Relaxed crystal structures

LiMnO2 (Pmmn), relaxed in PBE0:
{"group": "Pmmn", "origin": 2, "cell": {"a": 2.791, "b": 4.6, "c": 5.709}, "sites": [["Li", "2a", 0.25, 0.25, 0.1168], ["Mn", "2a", 0.25, 0.25, 0.6349], ["O", "2b", 0.25, 0.75, 0.1419], ["O", "2b", 0.25, 0.75, 0.5989]]}

SrMnO3 (P63/mmc), relaxed in PBE0:
{"group": "P6_3/mmc", "cell": {"a": 5.435, "c": 9.039}, "sites": [["Sr", "2a", 0, 0, 0], ["Sr", "2c", "1/3", "2/3", 0.25], ["Mn", "4f", "1/3", "2/3", 0.6131], ["O", "6g", 0.5, 0, 0], ["O", "6h", 0.8176, 0.6352, 0.25]]}
